Relaxed point defects in Co2Al5 (P63/mmc)

Each is one defect in a periodic cell, named by the atoms that it adds and removes. Nearby atoms may have rearranged, and its site needn't be the most stable one. Unless it was free, the lattice is the bulk crystal's, which may come from another functional.

One interstitial Se atom (Al60Co24Se), relaxed in r2SCAN with the lattice free:
85
Lattice="3.8483 -6.654 -7.5381 -7.6999 -0.0131 -7.5283 3.8508 6.6322 -7.5177" pbc="T T T"
Al -0.024 0.007 -18.801
Al -2.276 -3.125 -16.962
Al -1.588 3.507 -17.014
Co -1.467 -0.847 -16.93
Co 1.423 -0.789 -16.922
Al 3.881 -0.362 -16.919
Co 0.001 1.693 -16.946
Al -0.098 -2.545 -15.487
Al -2.247 1.274 -15.525
Al 2.242 1.269 -15.524
Al -0.007 0.047 -15.009
Al 0.002 2.822 -14.871
Al -3.826 -4.074 -14.609
Al -2.27 -1.295 -14.608
Al 2.239 -1.307 -14.626
Al 5.536 -1.298 -14.613
Al -1.548 5.349 -14.566
Al 2.4 3.004 -13.26
Co -2.37 -5.794 -13.182
Al -1.572 -3.531 -13.184
Al 1.59 -3.538 -13.22
Co -3.865 -2.231 -13.175
Co 3.888 -2.221 -13.204
Co 0.004 -1.717 -13.162
Al -3.933 0.37 -13.172
Al 3.957 0.358 -13.204
Co -1.636 0.682 -13.17
Co 1.659 0.671 -13.173
Co 6.286 0.842 -13.168
Al -2.352 3.022 -13.244
Co -3.799 4.934 -13.158
Co 0.023 4.345 -13.053
Al 0.019 2.033 -12.458
Al -3.836 -4.073 -11.757
Al 3.868 -4.056 -11.764
Al 5.495 -1.317 -11.756
Al -1.715 5.453 -11.816
Al -5.47 -1.311 -11.744
Al -2.257 -1.336 -11.733
Al 2.283 -1.342 -11.747
Al 0.01 -0.132 -11.233
Al 0.039 -2.654 -10.872
Al -1.604 -5.373 -10.826
Al 1.655 -5.357 -10.828
Al -2.231 1.232 -10.828
Al 2.248 1.226 -10.838
Al -5.433 1.292 -10.827
Al 5.453 1.271 -10.837
Se 0.016 3.652 -10.798
Al -3.845 4.085 -10.815
Al 3.854 4.082 -10.82
Al -2.216 -3.131 -9.463
Co 3.885 -4.941 -9.418
Co 0.028 -4.445 -9.411
Al 2.305 -3.128 -9.408
Co -1.474 -0.867 -9.393
Co 1.487 -0.882 -9.404
Co -6.201 -0.843 -9.398
Al -3.845 -0.42 -9.399
Al 3.861 -0.432 -9.408
Co 0.011 1.639 -9.398
Co -3.819 2.226 -9.404
Co 3.833 2.203 -9.414
Co 2.471 5.85 -9.392
Al -1.779 3.522 -9.193
Al 1.803 3.523 -9.185
Al 1.671 -5.357 -8.003
Al 0.012 -2.586 -8.005
Al -2.243 1.221 -7.974
Al 2.233 1.212 -7.997
Al -5.423 1.298 -7.976
Al 3.99 4.089 -7.964
Al -7.645 0.012 -7.524
Al -0.003 -0.024 -7.531
Al -2.234 -1.325 -7.052
Al 2.22 -1.317 -7.069
Al 0.009 2.558 -7.082
Co -1.438 0.855 -5.653
Al 2.296 3.113 -5.672
Al 1.585 -3.54 -5.647
Co -0.007 -1.71 -5.645
Al -3.825 0.436 -5.623
Co 1.445 0.855 -5.649
Al -2.094 -1.174 -4.303
Al 0.059 0.039 -3.743
